Relaxed surfaces of TlGaSe2 (I4/mcm)

Miller indices refer to the conventional cell with roughly a = 8.0 Å, c = 6.4 Å. A slab's termination, or an adsorbate's site, needn't be the most stable one. Unless it was free, the lattice is the bulk crystal's, which may come from another functional.

A (101) slab (6 Ga, 12 Se and 6 Tl atoms), relaxed in r2SCAN+rVV10:
24
Lattice="6.5198 0 0 1.5806 6.3253 0 0 0 27.8226" pbc="T T F"
Se 5.737 5.837 7.035
Tl 1.376 0.674 7.344
Se 2.462 3.564 8.141
Ga 4.767 4.104 8.098
Se 5.65 2.719 9.786
Tl 7.312 5.787 9.911
Ga 3.244 2.501 10.211
Se 2.422 0.258 10.571
Se 2.457 3.547 12.232
Ga 1.651 1.29 12.657
Tl 5.812 4.523 12.656
Se 5.801 1.096 13.12
Se 2.497 0.293 14.702
Ga 0.127 0.098 15.166
Tl 4.066 3.191 15.167
Se 7.421 4.166 15.591
Se 5.876 1.13 17.252
Ga 6.634 5.213 17.612
Tl 2.566 1.927 17.911
Se 4.229 4.994 18.036
Ga 5.111 3.61 19.724
Se 7.416 4.149 19.682
Tl 0.402 0.714 20.478
Se 4.141 1.877 20.788

A (211) slab (8 Ga, 16 Se and 8 Tl atoms), relaxed in r2SCAN+rVV10:
32
Lattice="6.5198 0 0 1.7779 10.1225 0 0 0 25.3646" pbc="T T F"
Tl 2.997 8.724 7.221
Se 5.753 4.39 7.466
Se 2.483 1.76 7.766
Ga 1.485 3.792 7.768
Se 5.915 8.482 8.043
Se 2.438 5.836 8.543
Tl 5.969 1.098 8.749
Ga 6.551 6.264 8.769
Tl 4.098 3.346 10.184
Ga 5.112 8.59 10.342
Se 2.705 8.975 10.55
Se 5.798 6.383 11.069
Se 0.868 2.923 11.19
Se 4.105 0.35 11.643
Ga 1.722 0.75 11.882
Tl 2.616 5.782 11.881
Ga 6.576 3.01 13.483
Tl 7.459 8.1 13.484
Se 4.193 3.41 13.721
Se 0.91 0.837 14.175
Se 4.278 7.499 14.295
Se 7.37 4.907 14.815
Ga 4.964 5.292 15.023
Tl 4.2 0.414 15.181
Tl 2.328 2.662 16.616
Ga 3.525 7.619 16.596
Se 7.638 8.047 16.821
Se 4.161 5.401 17.322
Se 5.815 2 17.598
Ga 2.071 10.09 17.596
Se 4.323 9.492 17.898
Tl 7.079 5.158 18.144

A (201) slab (12 Ga, 24 Se and 12 Tl atoms), relaxed in r2SCAN+rVV10:
48
Lattice="8.0252 0 0 0 15.1423 0 0 0 23.4013" pbc="T T F"
Se 2.769 4.74 7.201
Se 1.243 12.311 7.201
Tl 0.201 7.418 7.376
Tl 3.811 14.989 7.376
Se 1.199 1.31 7.585
Se 2.814 8.881 7.585
Ga 3.607 6.797 7.996
Ga 0.405 14.369 7.996
Se 5.351 2.012 8.937
Tl 0.15 4.174 8.936
Se 6.687 9.583 8.937
Tl 3.863 11.745 8.936
Ga 4.04 4.022 9.14
Ga 7.998 11.593 9.14
Se 5.331 6.087 9.452
Se 6.707 13.658 9.452
Se 1.258 6.881 10.568
Se 2.755 14.453 10.568
Tl 0.065 1.438 10.849
Tl 3.948 9.009 10.849
Ga 4.017 1.381 10.867
Ga 8.021 8.952 10.867
Se 2.719 3.42 11.101
Se 1.293 10.991 11.101
Se 6.732 4.152 12.301
Se 5.306 11.723 12.301
Ga 0.004 6.19 12.534
Ga 4.008 13.761 12.534
Tl 4.077 6.133 12.552
Tl 7.961 13.704 12.552
Se 5.27 0.69 12.834
Se 6.767 8.261 12.834
Se 1.319 1.484 13.95
Se 2.694 9.055 13.95
Ga 0.027 3.549 14.261
Ga 3.985 11.12 14.261
Tl 4.163 3.397 14.466
Se 1.338 5.559 14.464
Tl 7.875 10.968 14.466
Se 2.675 13.131 14.464
Ga 7.62 0.774 15.405
Ga 4.418 8.345 15.405
Se 5.211 6.261 15.816
Se 6.826 13.833 15.816
Tl 4.214 0.153 16.025
Tl 7.824 7.724 16.025
Se 6.782 2.831 16.2
Se 5.256 10.403 16.2

A (301) slab (10 Ga, 20 Se and 10 Tl atoms), relaxed in r2SCAN+rVV10 with the first 14 atoms held:
40
Lattice="8.0252 0 0 4.0126 10.433 0 0 0 26.6675" pbc="T T F"
Ga 4.013 7.408 11.482
Tl 8.025 7.408 11.482
Se 1.295 1.918 12.139
Se 2.718 5.429 12.06
Ga 4.013 10.371 12.716
Tl 8.025 10.371 12.716
Se 5.307 8.392 13.294
Se 6.731 4.881 13.373
Tl 4.013 2.902 13.951
Ga 8.025 2.902 13.951
Se 6.731 0.922 14.529
Se 9.32 7.844 14.608
Tl 4.013 5.865 15.186
Ga 8.025 5.865 15.186
Se 5.278 0.552 7.248
Tl 3.788 8.261 7.744
Se 9.172 6.958 8.252
Ga 8.413 9.094 8.323
Se 2.752 3.575 8.369
Tl 7.854 1.268 9.032
Ga 3.94 1.6 9.002
Se 6.682 10.022 9.646
Se 5.334 6.451 9.692
Tl 8.243 4.399 10.147
Ga 4.017 4.479 10.206
Se 5.308 2.5 10.812
Se 10.755 9.405 10.875
Se 9.308 3.868 15.793
Se 2.717 0.34 15.855
Ga 8.021 8.794 16.461
Tl 3.795 8.874 16.521
Se 5.356 3.251 17.021
Se 6.704 6.822 16.975
Tl 8.196 1.572 17.635
Ga 4.085 1.24 17.666
Ga 3.625 4.179 18.344
Se 9.286 9.698 18.299
Se 2.866 6.315 18.415
Tl 8.25 5.012 18.923
Se 2.747 2.288 19.42

A (501) slab (14 Ga, 28 Se and 14 Tl atoms), relaxed in r2SCAN+rVV10 with the first 24 atoms held:
56
Lattice="8.0252 0 0 4.0126 16.5448 0 0 0 26.2549" pbc="T T F"
Se 10.743 15.886 11.093
Ga 4.013 10.9 11.181
Tl 8.025 10.9 11.181
Se 2.718 5.915 11.269
Se 1.295 2.455 11.871
Se 5.307 9.029 12.048
Ga 4.013 14.014 11.96
Tl 8.025 14.014 11.96
Se 6.731 5.569 12.65
Tl 4.013 0.584 12.738
Ga 8.025 0.584 12.738
Se 10.743 12.143 12.826
Se 9.32 8.684 13.429
Tl 4.013 3.698 13.517
Ga 8.025 3.698 13.517
Se 5.307 15.258 13.605
Se 6.731 11.798 14.207
Tl 4.013 6.813 14.295
Ga 8.025 6.813 14.295
Se 6.731 1.827 14.383
Se 9.32 14.912 14.986
Tl 4.013 9.927 15.074
Ga 8.025 9.927 15.074
Se 1.295 4.941 15.162
Se 5.246 0.364 7.245
Se 2.754 3.538 7.953
Tl 3.747 14.245 8.128
Ga 8.387 15.198 8.592
Ga 3.932 1.675 8.843
Se 5.319 6.612 8.767
Tl 7.817 1.285 8.854
Se 9.143 13.078 8.867
Se 2.72 9.711 9.541
Ga 4.082 4.739 9.59
Tl 8.282 4.498 9.669
Se 6.67 16.321 9.774
Se 5.315 12.785 10.331
Ga 3.973 7.828 10.352
Se 5.334 2.818 10.485
Tl 7.889 7.675 10.514
Tl 4.149 13.152 15.741
Se 2.691 1.464 15.77
Se 6.723 8.042 15.924
Ga 8.064 12.999 15.903
Se 5.367 4.506 16.481
Tl 11.781 16.329 16.586
Se 9.318 11.116 16.714
Ga 7.956 16.088 16.665
Ga 4.093 2.607 17.411
Tl 8.234 2.998 17.401
Se 2.895 7.75 17.388
Se 6.719 14.215 17.488
Ga 3.651 5.63 17.663
Tl 8.291 6.582 18.127
Se 5.271 0.745 18.302
Se 2.779 3.919 19.01

A (312) slab (12 Ga, 24 Se and 12 Tl atoms), relaxed in r2SCAN+rVV10 with the first 18 atoms held:
48
Lattice="6.5198 0 0 0.1973 15.9286 0 0 0 26.345" pbc="T T F"
Tl 4.149 2.941 11.182
Tl 0.988 10.905 11.182
Se 4.261 15.52 11.824
Se 0.889 2.224 11.888
Ga 5.038 7.903 12.177
Ga 1.877 15.867 12.177
Se 5.828 5.618 12.466
Se 2.654 8.251 12.53
Tl 2.568 4.901 13.173
Tl 5.927 12.865 13.173
Se 5.841 9.516 13.815
Se 2.667 12.148 13.879
Ga 0.099 1.899 14.168
Ga 3.457 9.864 14.168
Se 4.234 2.247 14.521
Se 1.086 15.543 14.457
Tl 0.988 6.862 15.163
Tl 4.346 14.826 15.163
Tl 1.276 14.38 7.154
Se 0.817 11.449 7.779
Se 4.31 14.255 7.939
Se 2.486 1.759 8.379
Se 5.777 4.388 8.569
Ga 5.388 12.247 8.578
Ga 1.523 3.761 8.76
Tl 5.961 0.996 9.061
Tl 2.743 8.701 9.131
Se 2.446 5.639 9.905
Se 5.833 8.292 9.919
Ga 6.555 5.998 10.186
Ga 3.433 13.948 10.208
Se 4.199 11.634 10.523
Se 1.054 14.288 10.497
Se 0.921 3.479 15.848
Se 4.296 6.132 15.822
Ga 5.062 3.818 16.137
Ga 1.94 11.769 16.159
Se 2.662 9.475 16.427
Se 6.049 12.127 16.44
Tl 5.752 9.065 17.214
Tl 2.337 0.842 17.284
Ga 0.452 14.006 17.585
Ga 3.107 5.52 17.767
Se 2.718 13.379 17.776
Se 5.812 0.079 17.966
Se 4.185 3.511 18.406
Se 1.158 6.318 18.566
Tl 0.7 3.386 19.191

A (001) slab (8 Ga, 16 Se and 8 Tl atoms), relaxed in r2SCAN+rVV10:
32
Lattice="8.0252 0 0 0 8.0252 0 0 0 27.2407" pbc="T T F"
Se 6.991 5.027 7.023
Se 2.978 7.01 7.023
Tl 4.133 4.343 8.011
Tl 0.12 7.694 8.011
Ga 7.655 4.335 9.056
Ga 3.642 7.703 9.056
Se 1.29 5.328 10.421
Se 5.303 6.71 10.421
Se 2.703 1.302 10.468
Se 6.715 2.71 10.468
Tl 0.067 0.018 11.894
Tl 4.08 3.995 11.894
Ga 4.037 0.009 12.065
Ga 0.025 4.004 12.065
Se 5.325 1.305 13.638
Se 1.312 2.707 13.638
Se 6.713 5.318 13.602
Se 2.701 6.72 13.602
Ga 8 4.022 15.175
Ga 3.988 8.016 15.175
Tl 3.945 4.031 15.347
Tl 7.958 8.007 15.347
Se 2.723 1.316 16.82
Se 6.735 2.697 16.82
Se 1.31 5.315 16.772
Se 5.323 6.723 16.772
Ga 4.383 0.323 18.185
Ga 0.371 3.69 18.185
Tl 7.905 0.331 19.23
Tl 3.893 3.682 19.23
Se 5.047 1.015 20.218
Se 1.034 2.998 20.218

A (411) slab (12 Ga, 24 Se and 12 Tl atoms), relaxed in r2SCAN+rVV10 with the first 18 atoms held:
48
Lattice="10.2774 0 0 2.8829 10.7999 0 0 0 25.5165" pbc="T T F"
Se 10.161 3.423 10.925
Se 12.149 10.541 10.866
Se 6.133 2.597 11.256
Tl 5.014 5.818 11.361
Ga 10.152 5.818 11.361
Tl 3.008 3.491 12.293
Ga 8.147 3.491 12.293
Se 1.889 6.712 12.398
Se 8.139 5.886 12.728
Se 9.033 9.568 12.788
Se 5.005 8.743 13.118
Tl 1.003 1.164 13.224
Ga 6.141 1.164 13.224
Ga 7.019 9.636 14.155
Tl 12.158 9.636 14.155
Se 8.155 2.057 14.261
Se 4.128 1.232 14.591
Se 5.022 4.913 14.651
Se 4.991 1.853 7.238
Se 0.952 1.122 7.53
Tl 10.493 4.764 7.695
Ga 5.235 3.967 8.212
Ga 2.945 1.942 8.554
Tl 8.341 2.203 8.634
Se 7.093 5.22 8.57
Se 3.886 8.078 9.016
Se 3.038 4.353 9.069
Se 10.158 7.262 9.408
Ga 3.871 10.454 9.446
Tl 9.051 10.619 9.641
Tl 6.974 8.114 10.298
Ga 12.216 8.132 10.417
Se 3.005 0.531 10.54
Se 11.283 4.123 14.976
Ga 4.955 7.322 15.1
Tl 10.197 7.34 15.219
Tl 8.12 4.835 15.876
Ga 3.023 5.001 16.07
Se 7.013 8.193 16.108
Se 0.973 0.301 16.447
Se 3.008 7.377 16.5
Tl 5.947 2.452 16.883
Se 10.078 10.234 16.947
Ga 1.066 2.712 16.963
Ga 9.053 0.688 17.304
Tl 6.678 10.691 17.822
Se 3.059 3.533 17.987
Se 9.297 2.801 18.278

A (321) slab (10 Ga, 20 Se and 10 Tl atoms), relaxed in r2SCAN+rVV10:
40
Lattice="6.5198 0 0 -1.3833 15.0789 0 0 0 24.1018" pbc="T T F"
Se 2.371 3.099 7.147
Tl 4.286 5.405 7.421
Se 0.994 14.089 7.505
Ga 3.259 13.614 7.934
Se 5.592 0.686 8.149
Ga 3.208 1.157 8.314
Se 4.246 11.604 8.36
Tl 2.976 8.534 8.479
Ga 1.673 3.665 9.37
Se -0.611 8.264 9.355
Tl 1.137 11.187 9.371
Se 5.824 4.151 9.672
Se 2.531 5.795 10.236
Tl -0.668 13.732 10.295
Ga 0.159 6.261 10.513
Se 2.45 1.717 10.572
Tl 5.774 1.313 11.43
Se 2.594 13.39 11.376
Ga 5.087 8.842 11.584
Se 2.679 9.257 11.653
Se -0.703 10.999 12.449
Ga 3.408 11.415 12.518
Tl 4.104 3.864 12.672
Se -0.619 6.866 12.725
Se 0.909 3.46 13.53
Ga 1.816 13.995 13.589
Tl 2.644 6.525 13.807
Se -0.556 14.461 13.865
Se 4.055 1.026 14.43
Ga 1.685 1.513 14.732
Tl 0.838 9.069 14.731
Se 2.586 11.993 14.747
Tl -1.001 11.722 15.622
Se 4.249 8.652 15.742
Ga 0.151 4.021 15.788
Se 4.287 4.491 15.953
Ga 5.236 6.642 16.168
Se 0.981 6.167 16.597
Tl 4.209 14.852 16.681
Se 0.987 2.078 16.955

A (112) slab (8 Ga, 16 Se and 8 Tl atoms), relaxed in r2SCAN+rVV10:
32
Lattice="6.5198 0 0 0 11.3494 0 0 0 25.5763" pbc="T T F"
Tl 1.382 11.204 7.041
Se 4.182 10.049 7.13
Se 5.543 2.822 7.913
Ga 3.226 8.947 8.849
Ga 3.624 2.842 9.073
Se 0.906 8.571 9.084
Tl 5.974 5.469 9.597
Tl 5.689 0.08 9.694
Se 2.437 1.001 9.997
Se 2.501 4.676 10.055
Se 4.067 8.485 10.99
Ga 1.633 2.836 11.412
Ga 1.642 8.513 11.426
Se 5.797 2.881 11.897
Tl 4.129 5.711 12.779
Se 0.856 6.663 12.761
Se 0.921 10.361 12.815
Tl 4.169 11.313 12.797
Se 2.5 2.794 13.68
Ga 0.145 2.838 14.164
Ga 0.136 8.511 14.151
Se 4.231 8.539 14.586
Se 5.797 0.998 15.521
Se 5.861 4.674 15.579
Tl 2.609 5.595 15.883
Tl 2.324 0.206 15.979
Ga 4.674 2.833 16.503
Se 0.872 8.453 16.492
Ga 5.071 8.077 16.727
Se 2.755 2.853 17.664
Se 4.116 6.976 18.447
Tl 0.396 5.82 18.535
